Relaxed structures: SrRh2As2

Films of SrRh2As2 with (001) faces were cut to different thicknesses. Each has the bulk's composition, and bare surfaces. The in-plane lattice was held at the bulk's, and all atoms relaxed.

SrRh2As2 (P21/c), relaxed in PBEsol:
{"group": "P2_1/c", "cell": {"a": 4.214, "b": 11.042, "c": 8.408, "beta": 95.57}, "sites": [["As", "4e", 0.1806, 0.0912, 0.6124], ["As", "4e", 0.2782, 0.1252, 0.109], ["Rh", "4e", 0.2216, 0.5078, 0.3812], ["Rh", "4e", 0.3151, 0.0116, 0.3513], ["Sr", "4e", 0.2449, 0.7451, 0.6359]]}

The (001) surface of SrRh2As2 (P21/c), 4.2 Å film, relaxed in r2SCAN:
10
Lattice="4.228 0 0 0 11.3803 0 0 0 15.3601" pbc="T T F"
As 0.443 0.026 6.066
As 0.443 5.398 6.066
Rh 2.557 5.953 6.919
Rh 2.557 10.852 6.919
Sr 0.443 8.402 7.603
Sr 2.557 2.712 7.757
Rh 0.443 0.263 8.441
Rh 0.443 5.162 8.441
As 2.557 5.716 9.294
As 2.557 11.089 9.294

The (001) surface of SrRh2As2 (P21/c), 4.2 Å film, relaxed in PBEsol:
10
Lattice="4.2141 0 0 0 11.0418 0 0 0 15.3601" pbc="T T F"
As 0.442 0.103 6.067
As 0.442 5.16 6.067
Rh 2.549 5.73 6.901
Rh 2.549 10.575 6.902
Sr 0.442 8.152 7.57
Sr 2.549 2.632 7.79
Rh 0.442 0.209 8.459
Rh 0.442 5.054 8.458
As 2.549 5.624 9.293
As 2.549 10.681 9.293

The (001) surface of SrRh2As2 (P21/c), 8.4 Å film, relaxed in r2SCAN:
20
Lattice="4.228 0 0 0 11.3803 0 0 0 19.5443" pbc="T T F"
As 0.239 0.563 6.449
As 0.239 5.143 6.446
Sr 0.239 8.541 6.517
Rh 2.353 6.076 6.979
Rh 2.353 11.008 6.977
Sr 2.353 2.851 7.813
Rh 0.239 5.955 8.821
Rh 0.239 11.121 8.82
As 2.353 7.147 9.067
As 2.353 9.928 9.06
As 0.239 1.452 10.484
As 0.239 4.233 10.478
Rh 2.353 0.259 10.724
Rh 2.353 5.425 10.723
Sr 0.239 8.529 11.731
Rh 0.239 0.373 12.567
Rh 0.239 5.304 12.566
Sr 2.353 2.839 13.027
As 2.353 6.237 13.098
As 2.353 10.817 13.095

The (001) surface of SrRh2As2 (P21/c), 8.4 Å film, relaxed in PBEsol:
20
Lattice="4.2141 0 0 0 11.0418 0 0 0 19.5443" pbc="T T F"
As 0.238 0.577 6.435
As 0.238 4.922 6.439
Sr 0.238 8.273 6.486
Rh 2.345 5.853 6.961
Rh 2.345 10.693 6.963
Sr 2.345 2.753 7.918
Rh 0.238 5.756 8.807
Rh 0.238 10.801 8.809
As 2.345 6.947 9.03
As 2.345 9.611 9.038
As 0.238 1.43 10.506
As 0.238 4.095 10.514
Rh 2.345 0.241 10.736
Rh 2.345 5.285 10.737
Sr 0.238 8.289 11.626
Rh 0.238 0.349 12.582
Rh 0.238 5.189 12.583
Sr 2.345 2.768 13.059
As 2.345 6.12 13.105
As 2.345 10.465 13.11

The (001) surface of SrRh2As2 (P21/c), 12.6 Å film, relaxed in r2SCAN:
30
Lattice="4.228 0 0 0 11.3803 0 0 0 23.7284" pbc="T T F"
As 0.346 0.196 6.048
As 0.588 4.828 6.593
Sr 0.429 8.177 6.581
Rh 2.459 10.716 6.682
Rh 2.701 5.752 7.118
Sr 2.595 2.497 7.503
Rh 0.331 11.118 8.514
Rh 0.573 5.725 8.929
As 2.43 9.905 8.858
As 2.671 6.817 9.247
As 0.315 1.603 10.094
Rh 2.431 0.371 10.351
As 4.025 4.995 11.108
Sr 0.183 8.721 11.117
Rh 1.9 6.113 11.506
Rh 0.282 0.423 12.223
Sr 1.999 3.031 12.612
As 2.385 10.685 12.621
Rh 3.979 6.061 13.378
As 1.867 7.293 13.634
As 3.739 1.126 14.481
Rh 1.609 0.035 14.799
As 3.98 4.215 14.871
Rh 1.851 5.428 15.214
Sr 3.815 8.187 16.226
Rh 3.709 0.062 16.61
Rh 3.951 5.026 17.047
Sr 1.753 2.487 17.148
As 1.593 10.518 17.136
As 1.836 5.886 17.68

The (001) surface of SrRh2As2 (P21/c), 12.6 Å film, relaxed in PBEsol:
30
Lattice="4.2141 0 0 0 11.0418 0 0 0 23.7284" pbc="T T F"
As 0.314 0.37 6.208
As 0.6 4.703 6.44
Sr 0.417 8.029 6.535
Rh 2.42 10.523 6.788
Rh 2.707 5.621 6.983
Sr 2.555 2.547 7.795
Rh 0.296 10.78 8.631
Rh 0.592 5.514 8.786
As 2.39 9.541 8.893
As 2.682 6.611 9.14
As 0.272 1.514 10.285
Rh 2.39 0.243 10.51
As 4.034 4.706 10.944
Sr 0.147 8.399 11.092
Rh 1.917 5.829 11.348
Rh 0.258 0.308 12.381
Sr 2.028 2.878 12.636
As 2.354 10.227 12.784
Rh 3.999 5.764 13.219
As 1.902 7.035 13.443
As 3.707 1.091 14.589
As 3.999 4.02 14.836
Rh 1.583 11.034 14.942
Rh 1.878 5.259 15.098
Sr 3.834 8.068 15.933
Rh 3.682 0.1 16.745
Rh 3.969 5.002 16.941
Sr 1.757 2.508 17.193
As 1.575 10.223 17.288
As 1.861 5.891 17.52

The (001) surface of SrRh2As2 (P21/c), 16.7 Å film, relaxed in r2SCAN:
40
Lattice="4.228 0 0 0 11.3803 0 0 0 27.9126" pbc="T T F"
As 0.613 4.911 6.203
As 0.279 0.464 6.336
Sr 0.41 8.37 6.549
Rh 2.724 5.821 6.751
Rh 2.392 10.975 6.907
Sr 2.554 2.76 7.892
Rh 0.589 5.62 8.575
Rh 0.258 11.179 8.782
As 2.685 6.76 8.918
As 2.352 9.933 8.974
As 0.255 1.426 10.555
As 4.098 4.687 10.712
Rh 2.376 0.157 10.751
Sr 0.116 8.573 10.959
Rh 1.975 5.803 11.07
Rh 0.242 0.196 12.673
Sr 2.117 2.901 12.725
Rh 4.045 5.806 12.981
As 2.348 10.45 12.999
As 1.926 7.083 13.075
As 4.075 4.297 14.838
As 3.653 0.93 14.914
Rh 1.956 5.574 14.932
Sr 3.884 8.479 15.188
Rh 1.531 11.184 15.24
Rh 4.025 5.577 16.842
Sr 1.657 2.807 16.953
As 1.903 6.693 17.201
Rh 3.624 11.223 17.162
As 1.518 9.954 17.358
As 3.648 1.447 18.938
As 3.315 4.62 18.995
Rh 1.515 0.202 19.13
Rh 1.183 5.76 19.338
Sr 3.447 8.62 20.021
Rh 3.609 0.406 21.006
Rh 3.277 5.56 21.161
Sr 1.363 3.01 21.364
As 1.494 10.916 21.576
As 1.16 6.469 21.709

The (001) surface of SrRh2As2 (P21/c), 16.7 Å film, relaxed in PBEsol:
40
Lattice="4.2141 0 0 0 11.0418 0 0 0 27.9126" pbc="T T F"
As 0.59 4.765 6.223
As 0.276 0.563 6.389
Sr 0.395 8.169 6.542
Rh 2.695 5.676 6.773
Rh 2.383 10.71 6.932
Sr 2.497 2.723 8.052
Rh 0.573 5.483 8.585
Rh 0.257 10.863 8.8
As 2.659 6.611 8.941
As 2.35 9.608 8.969
As 0.246 1.433 10.585
As 4.075 4.499 10.7
Rh 2.365 0.149 10.764
Sr 0.118 8.325 10.967
Rh 1.958 5.612 11.072
Rh 0.24 0.186 12.681
Sr 2.092 2.811 12.769
Rh 4.029 5.616 12.975
As 2.338 10.102 13.007
As 1.922 6.904 13.064
As 4.059 4.137 14.849
As 3.643 0.94 14.906
Rh 1.952 5.425 14.938
Sr 3.889 8.231 15.143
Rh 1.527 10.856 15.232
Rh 4.023 5.429 16.841
Sr 1.648 2.717 16.945
Rh 3.616 10.893 17.149
As 1.906 6.543 17.213
As 1.52 9.609 17.328
As 3.631 1.434 18.944
As 3.322 4.431 18.971
Rh 1.509 0.178 19.113
Rh 1.194 5.558 19.328
Sr 3.484 8.319 19.861
Rh 3.598 0.332 20.981
Rh 3.286 5.366 21.14
Sr 1.371 2.873 21.371
As 1.491 10.479 21.523
As 1.177 6.277 21.689
